Relaxed structures from a DFT study of interstitial H in a stack of orthorhombic Hf0.5Zr0.5O2 between W(001) electrodes with 6.0 more O per nm²

They can include metastable forms and reference structures, such as a clean host or a free molecule. Learned potentials proposed many of the starting structures, and made any amorphous part.

A periodic cell (HHf30O136W78Zr30), relaxed in r2SCAN:
275
Lattice="11.3919 0 0 0.3881 11.6729 0 0.3466 0.543 26.3883" pbc="T T T"
W 9.301 4.963 0.008
W 6.721 6.883 0.04
W 11.2 7.617 -0.002
W 4.094 8.747 0.045
W 8.513 9.464 0.032
W 9.946 0.415 0.131
W 2.985 1.518 0.102
W 0.447 3.206 0.078
W 2.313 5.935 0.074
W 7.06 4.588 1.537
W 6.308 9.157 1.548
W 7.749 0.09 1.587
W 0.752 0.948 1.579
W 5.199 1.99 1.56
W 9.582 2.704 1.598
W 2.637 3.753 1.575
W 11.431 5.427 1.6
W 4.481 6.486 1.57
W 8.926 7.223 1.571
W 1.915 8.218 1.551
W 10.71 9.883 1.567
W 3.764 10.969 1.579
W 4.833 4.152 3.115
W 6.701 6.864 3.141
W 9.957 0.524 3.207
W 2.999 1.477 3.194
W 7.404 2.345 3.176
W 0.415 3.22 3.198
W 9.246 5.013 3.165
W 2.258 5.955 3.177
W 11.09 7.716 3.169
W 4.12 8.69 3.156
W 8.53 9.525 3.165
W 1.54 10.436 3.171
W 5.957 11.364 3.16
W 4.451 6.467 4.631
W 0.791 1.005 4.72
W 5.218 1.897 4.734
W 9.606 2.782 4.736
W 2.615 3.69 4.674
W 7.096 4.574 4.699
W 11.437 5.484 4.716
W 8.882 7.288 4.69
W 1.904 8.2 4.665
W 6.324 9.102 4.683
W 10.733 9.991 4.698
W 3.767 10.905 4.678
W 7.767 0.103 4.759
H 5.277 4.84 4.755
W 9.936 0.62 6.337
W 3.031 1.406 6.334
W 9.229 5.027 6.291
W 2.248 5.939 6.292
W 6.65 6.824 6.268
W 11.077 7.746 6.276
W 4.093 8.642 6.3
W 8.58 9.556 6.311
W 1.592 10.436 6.291
W 5.963 11.267 6.321
W 7.385 2.336 6.359
W 0.426 3.279 6.35
W 4.801 4.118 6.38
W 4.43 6.432 7.642
W 2.643 3.682 7.698
W 3.769 10.806 7.748
W 0.755 0.986 7.801
W 8.748 7.226 7.806
W 1.747 8.054 7.788
W 6.394 9.065 7.781
W 10.806 10.102 7.76
W 5.355 1.849 7.926
W 7.117 4.627 7.89
W 11.299 5.716 7.933
W 9.681 2.95 7.951
W 8.139 11.526 8.122
O 6.174 0.718 9.313
O 9.859 6.386 9.289
O 11.811 11.437 9.343
O 8.387 3.864 9.35
O 1.69 1.777 9.493
O 2.752 4.253 9.524
O 4.234 6.694 9.549
O 7.763 7.822 9.529
O 10.595 9.072 9.454
O 5.506 9.259 9.519
O 8.857 1.035 9.55
O 6.327 5.202 9.746
O 3.357 10.63 9.689
O 1.773 8.19 9.799
O 4.87 2.831 9.866
O 10.663 2.98 9.865
O 0.618 5.55 9.92
O 8.232 10.479 9.974
Zr 3.682 8.509 10.442
Zr 8.12 5.892 10.463
Zr 10.172 10.824 10.535
Zr 1.066 3.667 10.604
Zr 4.434 4.868 10.583
Zr 11.326 7.417 10.553
Zr 2.115 11.859 10.748
Zr 8.904 2.473 10.921
Zr 7.022 9.157 10.956
Zr 5.255 1.291 11.079
O 7.097 1.891 11.874
O 8.247 4.335 11.941
O 9.791 6.49 11.881
O 3.677 6.682 11.905
O 10.615 9.046 11.926
O 6.23 11.125 11.904
O 0.611 11.192 11.937
O 1.246 1.932 12.017
O 2.88 4.117 11.976
O 5.18 8.778 11.964
O 3.421 0.517 12.065
O 7.296 7.266 12.114
O 2.785 9.644 12.201
O 9.248 0.371 12.261
O 5.594 5.037 12.407
O 1.075 7.372 12.433
O 0.467 4.657 12.475
O 10.057 2.726 12.626
O 8.157 9.704 12.627
O 4.881 2.472 12.755
Hf 2.142 5.775 13.142
Hf 5.362 6.982 13.147
Hf 4.561 10.411 13.144
Hf 9.967 4.727 13.21
Hf 9.167 8.037 13.204
Hf 0.935 9.346 13.153
Hf 7.846 11.686 13.209
Hf 11.087 1.091 13.276
Hf 2.91 2.424 13.271
Hf 6.628 3.507 13.262
O 7.268 1.737 14.432
O 3.668 6.545 14.45
O 5.174 8.738 14.42
O 0.676 11.034 14.448
O 6.063 11.246 14.422
O 1.212 1.869 14.532
O 2.766 4.058 14.53
O 8.159 4.251 14.482
O 9.682 6.382 14.468
O 10.588 8.862 14.47
O 3.39 10.494 14.846
O 6.11 6.113 14.913
O 7.904 8.115 14.928
O 1.647 8.45 14.93
O 9.955 1.126 15.014
O 3.649 1.431 14.984
O 10.587 3.822 15.046
O 1.019 5.811 14.967
O 8.523 10.834 14.996
O 5.549 3.51 15.09
Zr 5.548 1.454 15.73
Zr 3.508 8.436 15.735
Zr 6.834 9.67 15.71
Zr 8.887 2.693 15.757
Zr 1.061 3.802 15.816
Zr 4.392 5.024 15.79
Zr 7.965 6.115 15.758
Zr 11.348 7.326 15.767
Zr 10.406 10.772 15.784
Zr 2.379 11.991 15.804
O 7.357 1.931 17.009
O 8.247 4.443 17.032
O 9.782 6.621 17.02
O 3.782 6.797 17.043
O 5.315 8.953 16.996
O 10.712 9.104 17.021
O 0.815 11.306 17.008
O 6.203 11.441 16.988
O 1.365 2.128 17.09
O 2.89 4.301 17.111
O 2.865 9.504 17.433
O 3.152 0.4 17.548
O 4.914 2.428 17.527
O 10.066 2.74 17.529
O 0.438 4.815 17.547
O 5.598 5.085 17.52
O 7.339 7.123 17.516
O 1.133 7.397 17.515
O 8.033 9.733 17.468
O 9.8 11.778 17.55
Hf 7.889 11.742 18.25
Hf 11.139 1.181 18.304
Hf 6.64 3.494 18.266
Hf 9.927 4.755 18.293
Hf 5.458 7.073 18.318
Hf 9.057 8.164 18.282
Hf 0.995 9.425 18.262
Hf 4.613 10.485 18.276
Hf 3.04 2.427 18.353
Hf 2.149 5.834 18.371
O 7.267 1.74 19.549
O 10.586 8.907 19.541
O 0.704 11.072 19.517
O 6.126 11.214 19.528
O 1.249 1.864 19.649
O 8.161 4.224 19.565
O 9.651 6.417 19.567
O 3.686 6.513 19.626
O 5.153 8.736 19.554
O 2.705 4.037 19.688
O 9.979 1.184 20.028
O 5.462 3.505 19.971
O 10.634 3.819 20.009
O 6.123 6.134 20.048
O 7.903 8.178 20.021
O 1.667 8.453 19.959
O 3.427 10.481 20.008
O 8.552 10.808 19.993
O 3.722 1.431 20.054
O 0.992 5.829 20.102
Zr 5.611 1.441 20.8
Zr 8.926 2.715 20.844
Zr 11.318 7.395 20.821
Zr 10.404 10.817 20.773
Zr 4.431 4.96 20.915
Zr 7.961 6.16 20.871
Zr 3.482 8.478 20.867
Zr 6.877 9.71 20.882
Zr 2.437 12.006 20.854
Zr 1.014 3.794 20.994
O 0.843 11.258 22.041
O 8.278 4.487 22.143
O 5.323 9.01 22.137
O 10.704 9.197 22.117
O 6.257 11.496 22.099
O 7.433 1.981 22.193
O 9.831 6.669 22.152
O 3.781 6.834 22.235
O 1.436 2.104 22.299
O 2.925 4.327 22.339
O 4.999 2.599 22.404
O 10.326 2.919 22.418
O 1.236 7.604 22.438
O 5.755 5.17 22.496
O 2.875 9.572 22.546
O 8.157 9.85 22.536
O 9.835 11.993 22.475
O 0.494 5.017 22.639
O 7.383 7.296 22.571
O 3.659 12.114 22.577
Hf 11.116 1.18 23.232
Hf 2.148 6.065 23.347
Hf 0.969 9.576 23.323
Hf 3.261 2.388 23.388
Hf 6.666 3.545 23.391
Hf 9.949 4.832 23.367
Hf 5.536 7.103 23.375
Hf 9.144 8.239 23.439
Hf 4.629 10.5 23.439
Hf 7.931 11.802 23.405
O 9.349 6.382 24.645
O 10.846 8.773 24.613
O 6.28 11.025 24.599
O 0.948 11.317 24.582
O 5.139 3.779 24.725
O 8.29 3.887 24.694
O 5.022 8.617 24.667
O 3.649 5.946 24.825
O 4.133 1.277 24.917
O 6.983 1.666 24.858
O 10.242 1.813 24.874
O 9.128 11.051 24.871
O 2.069 2.952 25.007
O 6.331 6.206 25.024
O 1.443 7.199 25.01
O 11.019 4.528 25.094
O 7.972 8.629 25.08
O 3.266 10.302 25.058
W 5.192 4.855 26.292
W 6.265 12.042 26.291
W 7.763 2.899 26.368
W 1.898 10.934 26.384
